Relaxed surfaces of SnZnF4 (Pnna)

Miller indices refer to the conventional cell with roughly a = 5.4 Å, b = 11.9 Å, c = 5.0 Å. A slab's termination, or an adsorbate's site, needn't be the most stable one. Unless it was free, the lattice is the bulk crystal's, which may come from another functional.

A (201) slab (80 F, 20 Sn and 20 Zn atoms), relaxed in r2SCAN+rVV10 with the first 40 atoms held:
120
Lattice="11.2324 0 0 0 12.0305 0 0 0 26.4485" pbc="T T F"
F 4.877 10.908 11.122
Zn 3.956 9.023 11.323
Zn 6.876 3.008 11.522
F 5.955 1.122 11.723
F 0.095 8.277 11.944
F 5.709 8.277 11.945
Sn 1.601 0 11.99
F 11.01 1.122 12.039
F 3.307 7.138 12.007
F 2.99 2.262 12.102
F 8.608 2.262 12.102
Sn 1.483 6.015 12.056
F 8.362 7.138 12.323
Zn 7.441 9.023 12.524
Zn 10.361 3.008 12.723
F 9.44 4.893 12.924
F 3.58 9.769 13.145
F 9.194 9.769 13.146
F 3.263 4.893 13.24
Sn 5.087 6.015 13.191
F 6.792 10.908 13.208
Sn 4.969 0 13.258
F 0.861 3.754 13.303
F 6.475 3.754 13.304
F 0.615 10.908 13.524
Zn 10.926 9.023 13.725
Zn 2.614 3.008 13.925
F 1.693 1.122 14.125
F 1.447 8.277 14.347
F 7.065 8.277 14.346
Sn 8.572 0 14.392
F 6.748 1.122 14.442
F 10.277 7.138 14.409
F 4.346 2.262 14.504
F 9.96 2.262 14.505
Sn 8.454 6.015 14.459
F 4.1 7.138 14.726
Zn 3.179 9.023 14.926
Zn 6.099 3.008 15.126
F 5.178 4.893 15.326
F 3.611 9.172 6.513
F 8.394 1.691 7.154
Sn 2.55 10.835 7.172
Sn 10.088 0.484 7.303
F 11.183 2.242 7.306
F 5.629 6.993 7.491
Zn 5.055 8.816 7.805
F 6.853 9.506 7.842
F 6.743 4.584 7.982
Zn 7.995 3.199 8.317
F 0.855 4.795 8.332
F 1.388 9.598 8.27
F 4.245 10.742 8.38
F 3.559 3.901 8.497
Sn 2.606 5.791 8.493
F 9.566 4.136 8.673
F 9.005 11.071 8.791
Zn 8.328 9.084 8.991
Zn 0.064 3.151 9.107
F 10.133 8.509 9.198
F 10.07 1.263 9.339
Sn 5.9 5.955 9.341
F 7.734 7.126 9.361
F 4.196 1.196 9.535
F 4.382 8.289 9.535
Sn 5.865 0.042 9.634
F 7.203 2.145 9.694
F 1.592 2.18 9.764
F 1.368 7.067 9.993
Zn 0.574 8.961 10.103
Zn 3.392 2.905 10.259
F 2.536 4.9 10.548
F 7.71 4.75 10.693
F 7.79 9.748 10.73
F 11.082 10.908 10.66
F 5.146 3.678 10.832
Sn 9.46 5.943 10.769
F 2.222 9.742 10.801
F 10.769 3.833 10.93
Sn 9.246 11.964 10.902
Sn 0.809 5.949 15.547
F 10.518 9.848 15.519
F 7.833 3.727 15.648
F 4.91 9.693 15.616
F 2.265 3.733 15.718
Sn 0.595 11.958 15.679
F 10.206 4.893 15.788
F 2.345 10.765 15.756
F 7.52 10.915 15.901
Zn 6.663 8.92 16.19
Zn 9.481 2.946 16.346
F 8.687 1.052 16.455
F 8.463 8.195 16.685
Sn 4.19 6.057 16.814
F 2.852 8.16 16.755
F 5.674 2.274 16.913
F 5.859 7.212 16.913
F 2.321 1.111 17.087
F 11.217 7.279 17.11
Sn 4.155 11.97 17.107
F 11.155 2.494 17.251
Zn 9.991 9.166 17.342
Zn 1.727 3.069 17.458
F 1.05 5.056 17.658
F 0.489 10.151 17.775
F 6.496 9.916 17.952
Sn 7.449 11.806 17.956
F 5.81 4.727 18.068
Zn 2.06 9.214 18.132
F 9.2 10.811 18.116
F 8.667 3.583 18.178
F 3.312 10.599 18.466
Zn 5 2.8 18.644
F 3.203 3.491 18.607
F 4.426 0.978 18.958
Sn 11.199 6.499 19.146
F 10.104 8.257 19.143
Sn 7.506 4.82 19.277
F 1.661 7.706 19.294
F 6.444 3.157 19.935

A (011) slab (96 F, 24 Sn and 24 Zn atoms), relaxed in r2SCAN+rVV10:
144
Lattice="11.0305 0 0 0 12.9873 0 0 0 27.8764" pbc="T T F"
Sn 7.406 6.218 7.732
Sn 9.14 12.712 7.732
F 7.366 0.798 7.813
F 9.18 7.291 7.813
F 4.73 0.967 8.032
F 1.623 1.63 7.952
F 0.786 7.46 8.032
F 3.892 8.124 7.952
F 8.991 4.486 8.098
F 7.555 10.98 8.098
Sn 1.017 5.151 8.225
Sn 4.498 11.644 8.225
F 9.701 1.609 8.572
F 6.844 8.103 8.572
F 3.467 3.698 8.827
F 2.048 10.191 8.827
Zn 3.236 1.753 8.933
Zn 2.28 8.247 8.933
F 5.128 5.992 9.192
F 0.387 12.485 9.192
F 6.262 3.431 9.259
F 10.284 9.925 9.259
Zn 6.37 1.422 9.361
Zn 10.175 7.916 9.361
Zn 0.395 1.503 9.498
Zn 5.12 7.997 9.498
F 0.402 3.577 9.573
F 5.113 10.071 9.573
F 10.527 5.871 9.692
F 6.018 12.365 9.692
F 2.185 5.876 9.814
F 3.33 12.369 9.814
F 7.702 5.874 9.902
F 8.844 12.368 9.902
Sn 9.178 4.145 10.123
Sn 7.368 10.639 10.123
Sn 4.708 4.363 10.408
Sn 0.808 10.856 10.408
F 4.686 1.694 10.542
F 0.829 8.187 10.542
F 2.121 1.553 10.602
F 3.394 8.046 10.602
F 7.55 1.564 10.91
F 8.995 8.058 10.91
F 10.494 1.658 11.231
F 6.052 8.152 11.231
Zn 3.521 0.421 11.649
Zn 1.994 6.915 11.649
Zn 9.001 0.506 11.765
Zn 7.544 6.999 11.765
F 8.882 5.714 12.473
F 0.618 5.791 12.473
F 3.375 5.852 12.534
F 7.663 12.207 12.473
F 2.14 12.345 12.534
F 4.897 12.284 12.473
Sn 1.216 3.412 12.665
F 6.194 5.846 12.66
Sn 4.299 9.906 12.665
F 10.352 12.34 12.66
Sn 6.969 3.365 12.896
Sn 9.577 9.859 12.896
F 3.34 1.887 13.042
F 2.175 8.38 13.042
F 8.74 1.819 13.376
F 7.806 8.312 13.376
F 6.001 1.627 13.765
F 10.544 8.121 13.765
F 0.554 1.673 13.942
F 10.477 3.942 13.934
Zn 10.204 6.047 13.899
F 4.961 8.166 13.942
F 6.069 10.436 13.934
Zn 6.342 12.541 13.899
Zn 4.689 6.061 13.978
Zn 0.826 12.555 13.978
F 5.029 3.988 14.112
F 0.486 10.481 14.112
F 2.291 3.796 14.5
F 3.224 10.29 14.5
F 7.69 3.728 14.834
F 8.856 10.222 14.834
Sn 4.062 2.25 14.981
Sn 1.454 8.743 14.981
Sn 9.814 2.203 15.211
F 0.678 6.262 15.216
Sn 6.732 8.697 15.211
F 4.837 12.756 15.216
F 8.89 6.257 15.343
F 7.655 12.751 15.343
F 6.133 6.318 15.404
F 3.367 6.395 15.403
F 10.413 12.812 15.404
F 2.148 12.889 15.403
Zn 2.029 5.109 16.111
Zn 3.486 11.603 16.111
Zn 7.509 5.194 16.227
Zn 9.036 11.687 16.227
F 0.537 3.957 16.646
F 4.978 10.45 16.646
F 3.48 4.051 16.967
F 2.035 10.544 16.967
F 6.345 3.921 17.335
F 8.909 4.062 17.275
F 10.201 10.415 17.335
F 7.636 10.556 17.275
Sn 6.323 1.252 17.469
Sn 10.223 7.746 17.469
Sn 1.853 1.47 17.753
Sn 3.662 7.963 17.753
F 2.187 6.234 17.974
F 3.329 12.728 17.974
F 7.7 6.233 18.063
F 8.846 12.727 18.063
F 5.012 6.237 18.184
F 0.503 12.731 18.184
F 10.628 2.038 18.303
F 5.917 8.532 18.303
Zn 10.636 4.112 18.379
Zn 5.91 10.606 18.379
Zn 4.66 4.193 18.515
Zn 0.855 10.686 18.515
F 4.768 2.184 18.617
F 0.747 8.677 18.617
F 10.644 6.117 18.684
F 5.902 12.61 18.684
Zn 7.795 3.862 18.943
Zn 8.751 10.356 18.943
F 7.564 1.917 19.05
F 8.982 8.411 19.05
F 1.329 4.006 19.304
F 4.186 10.499 19.304
Sn 10.013 0.464 19.652
Sn 6.533 6.958 19.652
F 2.04 1.129 19.778
F 6.301 4.648 19.845
F 3.475 7.622 19.778
F 10.245 11.142 19.845
F 9.407 3.985 19.924
F 7.139 10.478 19.924
F 3.665 4.817 20.064
Sn 1.891 5.891 20.144
F 1.85 11.311 20.064
Sn 3.624 12.384 20.144

A (211) slab (80 F, 20 Sn and 20 Zn atoms), relaxed in r2SCAN+rVV10 with the first 48 atoms held:
120
Lattice="11.2324 0 0 4.2622 12.268 0 0 0 26.5051" pbc="T T F"
F 5.134 8.772 10.965
F 10.749 8.772 10.966
F 8.346 9.877 11.25
Zn 12.48 7.927 11.388
Sn 10.008 4.834 11.518
Sn 6.523 10.968 11.518
Zn 7.653 1.754 11.583
F 13.401 9.815 11.56
F 11.832 5.944 11.69
F 3.001 7.074 11.852
F 8.619 7.074 11.851
F 5.654 5.882 12
F 6.732 3.563 12.149
F 3.767 2.372 12.299
F 9.385 2.372 12.298
F 11.787 3.501 12.46
Sn 2.379 4.612 12.631
Zn 4.733 7.692 12.566
Sn 10.126 10.746 12.631
F 14.48 11.899 12.589
Zn 11.138 1.519 12.761
F 8.302 11.837 12.899
F 1.638 0.674 13.183
F 7.252 0.674 13.184
F 6.486 8.301 13.322
F 12.104 8.302 13.321
F 4.084 9.407 13.606
Zn 8.218 7.456 13.744
Zn 3.391 1.283 13.939
Sn 5.746 4.363 13.874
F 9.139 9.345 13.916
Sn 13.493 10.497 13.874
F 7.569 5.474 14.045
F 4.357 6.603 14.207
F 9.971 6.603 14.207
F 12.624 5.412 14.356
F 2.47 3.093 14.505
F 5.123 1.901 14.653
F 10.737 1.901 14.654
F 7.525 3.031 14.815
Zn 11.703 7.221 14.922
F 10.217 11.428 14.945
Sn 9.349 4.141 14.987
Sn 5.864 10.275 14.987
Zn 6.876 1.048 15.117
F 4.04 11.366 15.255
F 2.99 0.203 15.54
F 8.608 0.203 15.539
F 12.204 8.649 6.581
Sn 11.086 10.415 7.247
F 2.924 6.553 7.364
F 9.044 3.361 7.545
F 11.988 3.3 7.59
F 7.394 0.387 7.752
Sn 10.538 4.771 7.768
Zn 13.664 8.468 7.775
F 4.251 9.004 7.959
F 1.718 0.609 8.086
Sn 7.797 11.982 8.141
F 4.305 1.619 8.449
Zn 8.494 1.676 8.52
F 12.771 10.182 8.537
F 10.319 1.079 8.575
F 9.896 9.257 8.552
Zn 0.801 2.022 9.148
Zn 5.686 8.506 9.129
Sn 3.003 5.607 9.209
F 7.44 7.743 9.207
F 4.885 6.557 9.305
F 6.436 10.376 9.291
F 13.149 7.537 9.505
F 10.795 3.816 9.739
F 9.896 6.21 9.718
F 7.877 2.897 9.903
F 2.345 2.813 10.045
F 4.955 3.973 10.017
Zn 9.122 8.135 10.132
F 3.358 0.105 10.277
Sn 6.716 5.042 10.324
Sn 14.453 11.345 10.262
F 8.528 0.297 10.414
Zn 4.217 2.08 10.402
F 11.527 1.019 10.833
F 5.9 1.196 10.846
F 13.457 7.779 15.659
F 7.829 7.956 15.672
Zn 3.908 6.895 16.103
F 10.828 8.678 16.091
Sn 1.408 3.933 16.181
F 4.766 8.87 16.228
Sn 9.166 9.898 16.243
Zn 10.234 0.84 16.373
F 3.17 5.002 16.488
F 5.779 6.162 16.46
F 11.48 6.078 16.603
F 9.46 2.765 16.787
F 8.561 5.159 16.766
F 6.208 1.438 17
F 3.239 2.418 17.2
F 5.95 10.867 17.214
F 0.684 1.232 17.298
Sn 5.121 3.369 17.296
Zn 2.439 0.469 17.376
Zn 7.323 6.953 17.357
F 9.037 7.896 17.93
Zn 10.862 7.299 17.985
F 10.847 11.061 17.968
F 13.723 11.986 17.953
F 3.819 7.356 18.056
F 6.407 8.366 18.419
Sn 4.589 9.261 18.364
F 8.135 12.239 18.546
Zn 5.693 0.507 18.73
Sn 8.819 4.204 18.737
F 11.963 8.588 18.753
F 7.369 5.675 18.915
F 10.312 5.614 18.96
F 5.2 2.422 19.141
Sn 12.533 10.828 19.258
F 7.153 0.326 19.924

A (110) slab (48 F, 12 Sn and 12 Zn atoms), relaxed in r2SCAN+rVV10 with the first 30 atoms held:
72
Lattice="4.8926 0 0 0 13.2345 0 0 0 28.897" pbc="T T F"
Sn 3.602 4.022 11.423
Sn 1.155 10.639 11.423
F 0.322 5.398 11.73
F 0.001 8.258 11.656
Zn 1.223 1.049 12.154
F 2.445 6.902 12.278
F 2.768 9.974 12.665
F 2.124 12.454 12.687
F 2.447 2.291 13.074
Zn 3.669 8.145 13.199
F 4.57 3.796 13.622
F 4.892 0.935 13.696
Sn 1.291 5.171 13.93
Sn 3.737 11.789 13.93
F 4.57 6.547 14.237
F 4.892 9.408 14.163
Zn 3.669 2.198 14.66
F 2.447 8.051 14.785
F 2.768 0.368 15.194
F 2.124 11.124 15.172
F 2.445 3.44 15.581
Zn 1.223 9.294 15.706
F 0.322 4.945 16.129
F 0.001 2.084 16.203
Sn 3.602 6.321 16.436
Sn 1.155 12.938 16.436
F 0.322 7.696 16.744
F 0.001 10.557 16.67
Zn 1.223 3.347 17.167
F 2.445 9.201 17.291
F 2.256 4.509 7.345
F 2.882 7.475 7.501
F 2.14 10.166 7.526
F 2.43 0.293 8.052
Zn 3.422 5.719 8.239
Zn 1.64 11.853 8.177
F 4.779 1.64 8.506
F 4.681 11.96 8.492
Sn 3.721 9.04 8.567
Sn 1.449 2.965 8.896
F 4.586 4.281 9.125
F 4.732 6.977 9.175
Zn 3.83 0.227 9.524
F 2.304 5.696 9.846
F 2.16 8.755 10.03
F 2.496 11.523 10.022
F 2.555 1.209 10.634
Zn 1.172 7.016 10.704
F 0.309 2.65 11.147
F 0.105 13.013 11.058
F 2.001 1.456 17.722
F 2.456 4.655 17.999
F 2.388 11.996 17.965
Zn 3.691 10.393 18.142
F 4.885 3.438 18.743
F 4.442 6.285 18.991
F 4.768 11.817 19.095
Sn 3.824 1.195 19.216
Sn 1.397 7.285 19.186
F 4.798 8.998 19.343
Zn 3.538 4.575 19.647
F 2.722 10.203 19.984
Zn 1.523 11.743 20.011
F 2.535 2.762 20.066
F 2.484 0.049 20.524
F 1.859 5.256 20.544
F 0.051 1.878 21.065
F 0.971 7.819 21.248
F 4.375 4.497 21.416
Sn 4.189 9.161 21.446
F 0.568 10.778 21.511
Sn 1.256 3.446 21.788

A (110) slab (64 F, 16 Sn and 16 Zn atoms), relaxed in r2SCAN+rVV10 with the first 30 atoms held:
96
Lattice="4.8926 0 0 0 13.2345 0 0 0 33.9105" pbc="T T F"
Sn 1.291 5.171 13.93
Sn 3.737 11.789 13.93
F 4.57 6.547 14.237
F 4.892 9.408 14.163
Zn 3.669 2.198 14.66
F 2.447 8.051 14.785
F 2.768 0.368 15.194
F 2.124 11.124 15.172
F 2.445 3.44 15.581
Zn 1.223 9.294 15.706
F 0.322 4.945 16.129
F 0.001 2.084 16.203
Sn 3.602 6.321 16.436
Sn 1.155 12.938 16.436
F 0.322 7.696 16.744
F 0.001 10.557 16.67
Zn 1.223 3.347 17.167
F 2.445 9.201 17.291
F 2.124 1.517 17.7
F 2.768 12.273 17.679
F 2.447 4.59 18.088
Zn 3.669 10.443 18.212
F 4.57 6.094 18.636
F 4.892 3.234 18.71
Sn 3.737 0.852 18.943
Sn 1.291 7.47 18.943
F 4.892 11.706 19.177
F 4.57 8.845 19.25
Zn 3.669 4.496 19.674
F 2.447 10.35 19.798
F 2.19 4.637 7.284
F 2.854 7.556 7.542
F 2.098 10.224 7.583
F 2.371 0.378 8.183
F 4.765 1.803 8.341
Zn 3.384 5.805 8.272
Zn 1.62 11.911 8.269
F 4.635 12.065 8.376
Sn 3.676 9.123 8.627
Sn 1.458 3.14 8.755
F 4.614 4.373 8.957
F 4.65 7.045 9.264
Zn 3.926 0.393 9.43
F 2.198 5.644 9.825
F 2.518 11.471 10.047
F 2.103 8.777 10.073
Zn 1.122 6.972 10.744
F 2.852 1.348 10.778
F 0.334 13.092 10.821
F 0.422 2.682 11.127
Sn 1.133 10.605 11.41
Sn 3.605 3.822 11.522
F 0.006 8.3 11.68
F 0.299 5.383 11.833
Zn 1.307 1.055 12.077
F 2.413 6.939 12.286
F 2.785 9.995 12.612
F 2.118 12.474 12.714
F 2.377 2.367 13.134
Zn 3.658 8.143 13.2
F 4.804 0.943 13.522
F 4.571 3.756 13.654
F 2.203 0.131 20.196
F 2.817 2.67 20.303
F 2.381 5.716 20.549
Zn 1.237 11.631 20.741
F 4.846 4.468 21.239
F 0.322 7.317 21.161
Sn 3.577 8.781 21.329
Sn 1.1 2.211 21.51
F 4.883 12.911 21.614
F 0.281 10.058 21.74
Zn 1.209 5.696 22.174
F 2.485 11.445 22.332
F 1.962 3.81 22.744
F 2.353 1.104 22.971
F 2.462 6.969 22.996
Zn 3.692 12.748 23.101
F 0.013 5.762 23.793
F 4.757 0.943 24.068
F 4.405 8.669 24.109
Sn 1.393 9.594 24.231
Sn 3.856 3.537 24.306
F 4.842 11.375 24.341
Zn 3.535 6.922 24.634
Zn 1.53 0.841 24.969
F 2.736 12.543 24.956
F 2.537 5.088 25.101
F 2.488 2.376 25.544
F 1.848 7.575 25.569
F 0.053 4.174 26.115
F 0.998 10.181 26.27
F 4.355 6.797 26.422
Sn 4.204 11.532 26.424
F 0.58 13.153 26.49
Sn 1.255 5.795 26.811

A (121) slab (64 F, 16 Sn and 16 Zn atoms), relaxed in r2SCAN+rVV10:
96
Lattice="7.3726 0 0 -0.879 14.0825 0 0 0 27.7685" pbc="T T F"
F 3.056 6.246 7.85
F 1.679 8.557 7.918
Sn 3.872 8.147 8.113
F 0.738 11.299 8.099
F 6.886 4.01 8.233
F 3.18 12.884 8.283
F 5.647 6.903 8.366
F -0.749 13.609 8.486
Zn 1.219 13.038 8.811
F 2.41 0.942 8.955
Zn 4.917 12.905 9.021
Sn 4.017 2.381 9.105
F 2.098 3.529 9.128
Sn 0.329 9.533 9.153
Sn 0.221 2.462 9.377
Zn 6.262 5.502 9.498
Zn 2.604 5.545 9.638
F 4.446 4.577 9.65
F 0.745 6.182 9.754
F 5.633 11.435 9.943
F 3.445 7.404 10.105
F 2.102 10.039 10.128
F 5.21 0.281 10.281
F 1.295 12.717 10.719
F 6.971 3.922 10.808
F 3.648 2.319 11.132
F 5.977 6.634 11.238
F 4.881 9.244 11.379
F 2.504 5.129 11.554
F 0.037 10.376 11.814
Zn 1.871 11.108 11.819
Zn 5.561 11.04 11.91
F 3.702 11.96 11.858
Sn 0.54 7.283 12.149
F 5.931 13.184 12.248
Sn 4.807 0.133 12.348
F 6.429 1.634 12.326
Sn 4.218 7.568 12.323
Sn 1.133 0.531 12.369
Zn 3.131 3.674 12.731
F 1.271 2.898 12.776
F 4.977 4.38 12.81
Zn 6.782 3.657 12.856
F 2.53 9.641 12.98
F 0.208 5.511 13.258
F 6.289 8.009 13.387
F 1.178 12.498 13.375
F 3.668 2.142 13.9
F 5.463 10.804 13.868
F 0.58 0.448 14.393
F 2.841 4.936 14.381
F 1.55 7.434 14.511
F 6.6 3.305 14.788
Zn 2.349 9.288 14.913
F 4.154 8.565 14.959
Zn 6 9.271 15.037
F 0.487 10.048 14.992
Sn 4.912 5.377 15.445
F 2.701 11.311 15.442
Sn 0.625 12.414 15.399
Sn 4.323 12.812 15.421
F 2.32 13.844 15.52
Sn 1.218 5.662 15.62
F 5.429 0.985 15.911
Zn -0.113 1.837 15.949
Zn 3.569 1.905 15.858
F 1.721 2.569 15.955
F 6.627 7.816 16.215
F 4.249 3.701 16.389
F 3.154 6.311 16.53
F 5.483 10.626 16.636
F 0.463 0.228 17.049
F 2.16 9.023 16.961
F 3.92 12.664 17.487
F 7.029 2.907 17.64
F 5.686 5.542 17.664
F 3.497 1.511 17.826
F 1.013 6.763 18.014
Zn 6.527 7.4 18.131
F 4.684 8.368 18.118
Zn 2.869 7.444 18.271
Sn 1.537 10.484 18.391
Sn 1.429 3.413 18.615
F -0.34 9.416 18.64
Zn 4.213 0.04 18.747
Sn 5.113 10.564 18.663
F -0.652 12.004 18.813
Zn -0.34 13.99 18.957
F 1.628 13.419 19.283
F 3.483 6.042 19.403
F 5.95 0.061 19.485
F 2.244 8.935 19.536
F 1.02 1.646 19.669
Sn 5.258 4.798 19.655
F 0.079 4.388 19.85
F 6.075 6.699 19.918

A (121) slab (96 F, 24 Sn and 24 Zn atoms), relaxed in r2SCAN+rVV10:
144
Lattice="7.3726 0 0 -0.879 14.0825 0 0 0 34.0219" pbc="T T F"
F 3.036 6.156 7.806
F 1.663 8.471 7.905
Sn 3.856 8.056 8.059
F 0.74 11.211 8.097
F 6.873 3.92 8.205
F 5.632 6.815 8.314
F 3.176 12.797 8.277
F -0.752 13.525 8.48
Zn 1.216 12.947 8.819
F 2.402 0.85 8.967
Zn 4.914 12.821 9.013
Sn 4.005 2.292 9.097
F 2.083 3.439 9.113
Sn 0.322 9.449 9.149
Sn 0.202 2.378 9.361
Zn 6.239 5.422 9.458
F 4.426 4.495 9.614
Zn 2.59 5.465 9.6
F 0.727 6.087 9.719
F 5.649 11.364 9.943
F 3.431 7.325 10.053
F 2.094 9.935 10.137
F 5.19 0.181 10.283
F 1.289 12.601 10.72
F 6.913 3.842 10.778
F 3.644 2.25 11.124
F 5.952 6.565 11.193
F 4.843 9.184 11.344
F 2.5 5.057 11.521
F 0.034 10.253 11.802
Zn 1.868 10.995 11.838
Zn 5.568 10.958 11.902
F 3.693 11.872 11.851
Sn 0.508 7.225 12.086
Sn 4.798 0.013 12.349
F 6.409 1.546 12.304
Sn 4.17 7.521 12.289
F 5.915 13.096 12.257
Sn 1.122 0.445 12.365
F 1.242 2.819 12.689
Zn 3.096 3.586 12.688
Zn 6.754 3.57 12.813
F 4.942 4.296 12.847
F 2.529 9.552 13.034
F 0.176 5.441 13.2
F 6.276 7.929 13.341
F 1.133 12.378 13.367
F 5.462 10.701 13.837
F 3.56 2.084 13.921
F 0.579 0.435 14.377
F 2.783 4.828 14.363
F 1.513 7.363 14.458
F 6.66 3.235 14.745
F 4.167 8.368 14.866
Zn 2.372 9.181 14.997
Zn 5.981 9.177 15.01
F 0.474 9.973 14.977
Sn 4.773 5.398 15.303
F 2.679 11.261 15.398
Sn 0.665 12.217 15.397
Sn 1.066 5.626 15.546
Sn 4.324 12.791 15.495
F 2.305 13.776 15.477
F 5.389 0.985 15.851
Zn 7.257 1.734 15.873
Zn 3.504 1.775 15.859
F 1.695 2.551 16.067
F 6.589 7.718 16.196
F 4.325 3.629 16.394
F 3.08 6.162 16.472
F 5.273 10.515 16.508
F 2.276 8.894 16.93
F 0.361 0.247 17.091
F 6.929 2.979 17.55
F 3.858 12.708 17.514
F 5.685 5.511 17.628
F 3.421 1.422 17.826
F 0.942 6.589 17.955
Zn 2.752 7.406 18.149
Zn 6.505 7.365 18.163
F 4.621 8.155 18.171
Sn 1.571 3.514 18.476
F -0.547 9.447 18.545
Sn 4.807 10.432 18.527
Sn 1.093 11.006 18.624
F 6.452 11.962 18.624
Sn 5.237 3.742 18.719
F 1.284 13.25 19.045
Zn -0.614 14.042 19.024
Zn 3.149 14.046 19.012
F 5.843 0.773 19.156
F 3.349 5.905 19.276
F 1.124 1.778 19.564
F 2.058 8.706 19.645
F -0.146 4.313 19.659
F 6.449 7.057 20.101
F 3.668 12.522 20.185
F 3.733 1.211 20.68
F 0.625 10.845 20.654
F 2.461 3.699 20.822
F -0.771 13.67 20.988
F 5.067 4.845 21.175
Zn 3.256 5.571 21.209
Zn 6.914 5.554 21.334
F 1.395 6.321 21.333
Sn 5.839 1.619 21.733
F 3.6 7.595 21.718
Sn 1.515 8.695 21.656
Sn 5.211 9.127 21.672
F 3.216 10.127 21.765
Sn 2.129 1.915 21.936
Zn 3.562 12.265 22.12
F 5.438 11.351 22.171
Zn -0.11 12.228 22.183
F 1.724 12.97 22.22
F 0.137 4.083 22.501
F 4.288 14.039 22.678
F 4.057 2.576 22.828
F 6.366 6.89 22.897
F 3.097 5.298 23.243
F 0.469 10.622 23.301
F 4.82 8.96 23.739
F -0.336 13.288 23.884
F 6.579 1.815 23.969
F 3.482 11.859 24.079
F 1.91 3.053 24.303
Zn 0.047 3.675 24.422
F 5.583 4.645 24.407
Zn 3.771 3.718 24.564
Sn 2.435 6.763 24.661
F 0.554 5.701 24.908
Sn 6.005 6.849 24.925
Sn 1.436 13.774 24.873
Zn 4.217 10.402 25.009
F 0.235 8.291 25.055
Zn 0.542 10.276 25.203
F 2.51 9.698 25.541
F 4.378 2.325 25.708
F 5.954 10.426 25.745
F 3.137 5.221 25.817
F 1.018 12.012 25.925
Sn 6.154 1.084 25.963
F 0.974 0.669 26.117
F 6.974 2.984 26.216
